Relaxed structures: I-42d CuGaS2(101) on P63mc ZnO(11-20)

2 cells of CuGaS2(101) on 2 of ZnO(11-20), with [010] along [0001]; the film is strained by −1.9% and −4.6% in the plane and +3.0% along its normal. The learned potential PET-MAD placed the film on the substrate, for up to three pairs of terminations. DFT then relaxed up to 6 Å on each side of the interface, with the rest of the substrate held and the rest of the film rigid, and the same atoms of each slab alone.

The interface (20 Cu, 20 Ga, 56 O, 40 S and 56 Zn atoms), relaxed in r2SCAN+rVV10:
192
Lattice="5.2019 0 0 0 11.1961 0 0 0 60.48" pbc="T T F"
O 3.242 0.98 7.315
O 0.642 4.628 7.317
O 3.242 6.578 7.315
O 0.642 10.227 7.317
Zn 5.065 0.711 7.56
Zn 2.465 4.895 7.563
Zn 5.065 6.309 7.56
Zn 2.465 10.493 7.563
O 0.631 1.843 8.936
Zn 2.601 1.911 8.885
Zn 0 3.692 8.884
O 3.232 3.761 8.935
O 0.631 7.442 8.936
Zn 2.601 7.509 8.885
Zn 0 9.29 8.884
O 3.232 9.359 8.935
O 3.218 0.95 10.533
O 0.618 4.651 10.534
O 3.218 6.548 10.533
O 0.618 10.249 10.534
Zn 5.193 0.916 10.566
Zn 2.592 4.683 10.568
Zn 5.193 6.514 10.566
Zn 2.592 10.281 10.568
O 0.627 1.866 12.155
Zn 2.603 1.866 12.155
Zn 0.002 3.732 12.155
O 3.228 3.732 12.155
O 0.627 7.464 12.155
Zn 2.603 7.464 12.155
Zn 0.002 9.33 12.155
O 3.228 9.33 12.155
Zn 0.002 0.933 13.771
O 3.228 0.933 13.771
O 0.627 4.665 13.771
Zn 2.603 4.665 13.771
Zn 0.002 6.531 13.771
O 3.228 6.531 13.771
O 0.627 10.263 13.771
Zn 2.603 10.263 13.771
O 0.627 1.866 15.387
Zn 2.603 1.866 15.387
Zn 0.002 3.732 15.387
O 3.228 3.732 15.387
O 0.627 7.464 15.387
Zn 2.603 7.464 15.387
Zn 0.002 9.33 15.387
O 3.228 9.33 15.387
Zn 0.002 0.933 17.003
O 3.228 0.933 17.003
O 0.627 4.665 17.003
Zn 2.603 4.665 17.003
Zn 0.002 6.531 17.003
O 3.228 6.531 17.003
O 0.627 10.263 17.003
Zn 2.603 10.263 17.003
O 0.627 1.866 18.62
Zn 2.603 1.866 18.62
Zn 0.002 3.732 18.62
O 3.228 3.732 18.62
O 0.627 7.464 18.62
Zn 2.603 7.464 18.62
Zn 0.002 9.33 18.62
O 3.228 9.33 18.62
Zn 0.002 0.933 20.236
O 3.228 0.933 20.236
O 0.627 4.665 20.236
Zn 2.603 4.665 20.236
Zn 0.002 6.531 20.236
O 3.228 6.531 20.236
O 0.627 10.263 20.236
Zn 2.603 10.263 20.236
O 0.627 1.866 21.852
Zn 2.603 1.866 21.852
Zn 0.002 3.732 21.852
O 3.228 3.732 21.852
O 0.627 7.464 21.852
Zn 2.603 7.464 21.852
Zn 0.002 9.33 21.852
O 3.228 9.33 21.852
Zn 2.582 4.668 23.427
O 3.259 6.511 23.41
O 3.218 0.916 23.456
Zn 5.193 0.931 23.49
O 0.614 4.677 23.465
Zn 0.025 6.55 23.485
O 0.616 10.255 23.502
Zn 2.594 10.259 23.461
O 3.2 3.626 24.933
Zn 2.643 7.501 24.946
Zn 5.149 3.668 25.018
Zn 2.55 1.791 25.088
O 0.672 7.518 25.106
O 3.243 9.348 25.077
O 0.565 1.802 25.188
Zn 0.017 9.4 25.183
O 3.35 6.314 26.411
Zn 2.552 4.509 26.554
O 0.602 4.617 26.612
O 3.132 0.931 26.738
Zn 0.097 6.485 26.67
Zn 2.627 10.258 26.762
Zn 5.085 0.969 26.862
O 0.642 10.325 26.854
Zn 2.716 7.449 27.725
O 3.15 3.561 28.055
O 3.426 9.075 28.057
Zn 4.998 3.869 28.22
O 0.894 7.451 28.285
Zn 2.362 1.875 28.379
Zn 0.053 9.32 28.428
O 0.381 1.94 28.644
S 3.176 0.095 29.737
S 0.644 5.002 30.049
Ga 1.314 7.101 30.16
Ga 4.675 1.694 30.308
S 0.458 9.097 30.81
S 3.125 3.196 31.034
Ga 1.957 10.71 31.535
Ga 4.259 4.968 31.645
S 3.007 6.844 31.865
S 0.566 1.143 32.193
Cu 4.423 8.425 32.659
Cu 1.834 2.879 32.858
S 0.494 4.623 33.4
S 3.139 10.146 33.368
Cu 1.937 6.337 33.845
Cu 4.448 0.681 33.951
S 0.478 7.972 34.526
S 3.119 2.374 34.616
Ga 4.437 4.111 35.182
Ga 1.806 9.688 35.154
S 0.476 0.209 35.781
S 3.077 5.807 35.781
Ga 1.833 1.9 36.403
Ga 4.434 7.498 36.403
S 0.485 3.602 36.987
S 3.086 9.2 36.987
Cu 1.878 5.267 37.623
Cu 4.479 10.865 37.623
S 3.099 1.357 38.218
S 0.498 6.955 38.218
Cu 4.488 3.042 38.817
Cu 1.887 8.64 38.817
S 3.087 4.704 39.445
S 0.486 10.302 39.445
Ga 1.833 0.811 40.03
Ga 4.434 6.41 40.03
S 0.476 2.499 40.657
S 3.077 8.097 40.657
Ga 1.833 4.19 41.28
Ga 4.434 9.788 41.28
S 3.086 0.294 41.863
S 0.485 5.893 41.863
Cu 4.479 1.959 42.499
Cu 1.878 7.557 42.499
S 3.099 3.648 43.094
S 0.498 9.246 43.094
Cu 4.488 5.332 43.693
Cu 1.887 10.931 43.693
S 0.486 1.396 44.322
S 3.087 6.994 44.322
Ga 1.833 3.102 44.906
Ga 4.434 8.7 44.906
S 0.476 4.789 45.533
S 3.077 10.387 45.533
Ga 4.434 0.882 46.156
Ga 1.833 6.48 46.156
S 3.086 2.585 46.739
S 0.485 8.183 46.739
Cu 4.479 4.249 47.375
Cu 1.878 9.847 47.375
S 0.498 0.34 47.97
S 3.099 5.938 47.97
Cu 1.861 2.053 48.559
Cu 4.462 7.651 48.559
S 0.475 3.726 49.213
S 3.075 9.325 49.213
Ga 1.804 5.447 49.77
Ga 4.404 11.045 49.77
S 3.099 1.592 50.392
S 0.498 7.19 50.392
Ga 4.507 3.231 51.149
Ga 1.906 8.829 51.149
S 3.173 5.055 51.558
S 0.572 10.653 51.558
Cu 1.526 1.469 51.95
Cu 4.127 7.067 51.95
Cu 1.684 3.961 52.594
Cu 4.285 9.559 52.594
S 0.122 2.675 53.176
S 2.723 8.273 53.176

The strained slab of I-42d CuGaS2(101) alone (20 Cu, 20 Ga and 40 S atoms), relaxed in r2SCAN+rVV10:
80
Lattice="5.2019 0 0 0 11.1961 0 0 0 38.4" pbc="T T F"
S 0.5 5.558 7.457
S 3.101 11.155 7.457
S 2.992 3.45 8.512
S 0.391 9.048 8.512
Ga 4.081 1.545 8.562
Ga 1.48 7.144 8.562
Ga 4.424 5.022 9.21
Ga 1.823 10.62 9.21
S 0.57 1.208 9.949
S 3.17 6.806 9.949
Cu 1.933 2.95 10.454
Cu 4.534 8.548 10.453
S 0.482 4.588 11.084
S 3.083 10.186 11.083
Cu 4.436 0.697 11.694
Cu 1.835 6.295 11.694
S 3.088 2.405 12.331
S 0.487 8.003 12.331
Ga 4.428 4.122 12.913
Ga 1.827 9.721 12.913
S 0.469 0.222 13.539
S 3.07 5.82 13.539
Ga 1.826 1.913 14.162
Ga 4.427 7.511 14.162
S 0.478 3.616 14.745
S 3.079 9.214 14.745
Cu 1.871 5.28 15.381
Cu 4.472 10.878 15.381
S 3.092 1.371 15.976
S 0.491 6.969 15.976
Cu 4.481 3.056 16.576
Cu 1.88 8.654 16.576
S 3.08 4.718 17.204
S 0.479 10.316 17.204
Ga 1.826 0.825 17.789
Ga 4.427 6.423 17.789
S 0.469 2.513 18.415
S 3.07 8.111 18.415
Ga 1.826 4.203 19.038
Ga 4.427 9.802 19.038
S 3.079 0.308 19.622
S 0.478 5.906 19.622
Cu 4.472 1.972 20.257
Cu 1.871 7.571 20.257
S 3.092 3.661 20.852
S 0.491 9.259 20.852
Cu 4.481 5.346 21.452
Cu 1.88 10.944 21.452
S 0.479 1.41 22.08
S 3.08 7.008 22.08
Ga 1.826 3.115 22.665
Ga 4.427 8.713 22.665
S 0.469 4.803 23.291
S 3.07 10.401 23.291
Ga 4.427 0.896 23.914
Ga 1.826 6.494 23.914
S 3.079 2.598 24.498
S 0.478 8.196 24.498
Cu 4.472 4.263 25.134
Cu 1.871 9.861 25.134
S 0.491 0.353 25.728
S 3.092 5.952 25.728
Cu 1.854 2.066 26.317
Cu 4.455 7.664 26.317
S 0.468 3.74 26.971
S 3.068 9.338 26.971
Ga 1.797 5.46 27.528
Ga 4.397 11.058 27.528
S 3.092 1.606 28.15
S 0.491 7.204 28.15
Ga 4.5 3.244 28.907
Ga 1.899 8.842 28.907
S 3.166 5.069 29.317
S 0.565 10.666 29.317
Cu 1.52 1.482 29.708
Cu 4.12 7.08 29.708
Cu 1.677 3.974 30.352
Cu 4.278 9.572 30.352
S 0.115 2.689 30.934
S 2.716 8.287 30.934

The interface (20 Cu, 20 Ga, 56 O, 40 S and 56 Zn atoms), relaxed in r2SCAN+rVV10:
192
Lattice="5.2019 0 0 0 11.1961 0 0 0 60.48" pbc="T T F"
O 3.242 0.98 7.366
O 0.642 4.628 7.369
O 3.242 6.578 7.366
O 0.642 10.227 7.369
Zn 5.065 0.711 7.612
Zn 2.465 4.895 7.614
Zn 5.065 6.309 7.612
Zn 2.465 10.493 7.614
Zn 2.601 1.911 8.937
Zn 0 3.692 8.935
Zn 2.601 7.509 8.937
Zn 0 9.29 8.935
O 0.631 1.843 8.988
O 3.232 3.761 8.987
O 0.631 7.442 8.988
O 3.232 9.359 8.987
O 3.218 0.95 10.584
Zn 5.193 0.916 10.618
O 0.618 4.651 10.585
Zn 2.592 4.683 10.62
O 3.218 6.548 10.584
Zn 5.193 6.514 10.618
O 0.618 10.249 10.585
Zn 2.592 10.281 10.62
O 0.627 1.866 12.207
Zn 2.603 1.866 12.207
Zn 0.002 3.732 12.207
O 3.228 3.732 12.207
O 0.627 7.464 12.207
Zn 2.603 7.464 12.207
Zn 0.002 9.33 12.207
O 3.228 9.33 12.207
Zn 0.002 0.933 13.823
O 3.228 0.933 13.823
O 0.627 4.665 13.823
Zn 2.603 4.665 13.823
Zn 0.002 6.531 13.823
O 3.228 6.531 13.823
O 0.627 10.263 13.823
Zn 2.603 10.263 13.823
O 0.627 1.866 15.439
Zn 2.603 1.866 15.439
Zn 0.002 3.732 15.439
O 3.228 3.732 15.439
O 0.627 7.464 15.439
Zn 2.603 7.464 15.439
Zn 0.002 9.33 15.439
O 3.228 9.33 15.439
Zn 0.002 0.933 17.055
O 3.228 0.933 17.055
O 0.627 4.665 17.055
Zn 2.603 4.665 17.055
Zn 0.002 6.531 17.055
O 3.228 6.531 17.055
O 0.627 10.263 17.055
Zn 2.603 10.263 17.055
O 0.627 1.866 18.671
Zn 2.603 1.866 18.671
Zn 0.002 3.732 18.671
O 3.228 3.732 18.671
O 0.627 7.464 18.671
Zn 2.603 7.464 18.671
Zn 0.002 9.33 18.671
O 3.228 9.33 18.671
Zn 0.002 0.933 20.287
O 3.228 0.933 20.287
O 0.627 4.665 20.287
Zn 2.603 4.665 20.287
Zn 0.002 6.531 20.287
O 3.228 6.531 20.287
O 0.627 10.263 20.287
Zn 2.603 10.263 20.287
O 0.627 1.866 21.903
Zn 2.603 1.866 21.903
Zn 0.002 3.732 21.903
O 3.228 3.732 21.903
O 0.627 7.464 21.903
Zn 2.603 7.464 21.903
Zn 0.002 9.33 21.903
O 3.228 9.33 21.903
O 3.212 0.931 23.524
Zn 5.187 0.94 23.52
O 0.612 4.681 23.515
Zn 2.585 4.683 23.488
O 3.244 6.535 23.514
Zn 0.018 6.554 23.54
O 0.639 10.28 23.496
Zn 2.609 10.261 23.508
Zn 2.527 1.834 25.127
O 3.165 3.689 25.072
Zn 5.13 3.724 25.085
Zn 2.674 7.464 25.148
Zn 0.05 9.346 25.104
O 3.281 9.33 25.101
O 0.554 1.862 25.163
O 0.689 7.48 25.164
O 0.521 4.599 26.736
Zn 2.493 4.615 26.652
O 3.361 6.389 26.661
O 0.738 10.398 26.655
O 3.116 0.972 26.798
Zn 5.088 0.991 26.805
Zn 0.144 6.509 26.8
Zn 2.722 10.258 26.751
O 3.623 9.087 28.052
Zn 0.352 9.23 28.091
O 2.875 3.68 28.306
Zn 4.83 3.754 28.31
Zn 2.953 7.303 28.303
O 1.051 7.505 28.299
Zn 2.228 1.857 28.354
O 0.248 1.922 28.506
Cu 1.672 4.536 29.684
S 2.382 0.072 29.918
S 4.904 5.556 29.9
Cu 3.884 9.702 29.931
Cu 4.368 1.235 30.055
Cu 1.327 7.079 30.414
S 2.624 3.252 31.316
S 0.125 8.912 31.3
Ga 3.922 4.995 31.846
Ga 1.357 10.783 31.856
S 5.086 1.22 32.327
S 2.566 6.784 32.297
Ga 3.908 8.464 33.041
Ga 1.273 2.863 33.059
S 5.2 4.623 33.668
S 2.6 10.201 33.655
Cu 3.95 0.722 34.226
Cu 1.39 6.327 34.19
S 2.569 2.393 34.871
S 5.182 7.985 34.859
Cu 3.943 4.122 35.449
Cu 1.342 9.72 35.449
S 5.143 0.186 36.077
S 2.542 5.784 36.077
Ga 1.288 1.891 36.662
Ga 3.889 7.489 36.662
S 5.133 3.579 37.289
S 2.532 9.177 37.289
Ga 1.288 5.27 37.911
Ga 3.889 10.868 37.911
S 2.541 1.374 38.495
S 5.142 6.972 38.495
Cu 3.934 3.039 39.131
Cu 1.333 8.637 39.131
S 2.554 4.728 39.725
S 5.155 10.325 39.725
Cu 1.342 0.814 40.325
Cu 3.943 6.412 40.325
S 5.143 2.476 40.953
S 2.542 8.074 40.953
Ga 1.288 4.181 41.538
Ga 3.889 9.78 41.538
S 2.532 0.271 42.165
S 5.133 5.869 42.165
Ga 3.889 1.962 42.787
Ga 1.288 7.56 42.787
S 2.541 3.664 43.371
S 5.142 9.263 43.371
Cu 3.934 5.329 44.007
Cu 1.333 10.927 44.007
S 5.155 1.42 44.602
S 2.554 7.018 44.602
Cu 1.342 3.104 45.201
Cu 3.943 8.703 45.201
S 5.143 4.766 45.83
S 2.542 10.364 45.83
Ga 3.889 0.874 46.414
Ga 1.288 6.472 46.414
S 2.532 2.561 47.041
S 5.133 8.159 47.041
Ga 3.889 4.252 47.664
Ga 1.288 9.85 47.664
S 5.152 0.375 48.24
S 2.551 5.973 48.24
Cu 1.282 2.085 48.892
Cu 3.883 7.683 48.892
S 5.154 3.808 49.488
S 2.553 9.406 49.488
Cu 1.429 5.435 50.133
Cu 4.03 11.033 50.133
S 2.639 1.575 50.624
S 0.039 7.173 50.624
Ga 3.88 3.366 51.361
Ga 1.279 8.964 51.361
Ga 0.932 1.25 51.997
Ga 3.533 6.848 51.997
S 2.458 4.936 52.085
S 5.059 10.534 52.085
S 5.167 2.834 53.113
S 2.566 8.432 53.113

The strained slab of I-42d CuGaS2(101) alone (20 Cu, 20 Ga and 40 S atoms), relaxed in r2SCAN+rVV10:
80
Lattice="5.2019 0 0 0 11.1961 0 0 0 38.4" pbc="T T F"
S 2.208 0.089 7.462
S 4.809 5.687 7.462
Cu 1.17 4.394 8.013
Cu 3.771 9.993 8.013
Cu 3.621 1.294 8.691
Cu 1.02 6.891 8.691
S 2.646 3.303 9.078
S 0.045 8.901 9.078
Ga 4.005 5.11 9.493
Ga 1.404 10.708 9.493
S 5.189 1.144 10.244
S 2.588 6.743 10.244
Ga 1.296 2.887 10.887
Ga 3.897 8.485 10.887
S 5.155 4.6 11.429
S 2.554 10.198 11.429
Cu 3.934 0.671 12.065
Cu 1.333 6.269 12.065
S 2.59 2.388 12.684
S 5.191 7.986 12.684
Cu 3.955 4.119 13.271
Cu 1.354 9.717 13.271
S 5.155 0.183 13.899
S 2.554 5.781 13.899
Ga 1.3 1.888 14.483
Ga 3.901 7.486 14.483
S 5.146 3.575 15.11
S 2.545 9.174 15.11
Ga 1.301 5.266 15.733
Ga 3.902 10.864 15.733
S 2.553 1.371 16.316
S 5.154 6.969 16.316
Cu 3.946 3.035 16.952
Cu 1.346 8.634 16.952
S 2.566 4.724 17.547
S 5.167 10.322 17.547
Cu 1.354 0.811 18.147
Cu 3.955 6.409 18.147
S 5.155 2.473 18.775
S 2.554 8.071 18.775
Ga 1.3 4.178 19.36
Ga 3.901 9.776 19.36
S 2.545 0.268 19.986
S 5.146 5.866 19.986
Ga 3.902 1.959 20.609
Ga 1.301 7.557 20.609
S 2.553 3.661 21.192
S 5.154 9.259 21.192
Cu 3.946 5.326 21.828
Cu 1.346 10.924 21.828
S 5.167 1.416 22.423
S 2.566 7.014 22.423
Cu 1.354 3.101 23.023
Cu 3.955 8.699 23.023
S 5.155 4.763 23.651
S 2.554 10.361 23.651
Ga 3.901 0.87 24.236
Ga 1.3 6.468 24.236
S 2.545 2.558 24.863
S 5.146 8.156 24.863
Ga 3.902 4.249 25.485
Ga 1.301 9.847 25.485
S 5.165 0.372 26.061
S 2.564 5.97 26.061
Cu 1.295 2.082 26.713
Cu 3.896 7.68 26.713
S 5.166 3.804 27.309
S 2.565 9.402 27.309
Cu 1.442 5.432 27.954
Cu 4.043 11.03 27.954
S 2.652 1.572 28.446
S 0.051 7.17 28.446
Ga 3.893 3.363 29.183
Ga 1.292 8.961 29.183
Ga 0.944 1.246 29.819
Ga 3.545 6.845 29.819
S 2.471 4.932 29.907
S 5.072 10.53 29.907
S 5.18 2.831 30.934
S 2.579 8.429 30.934
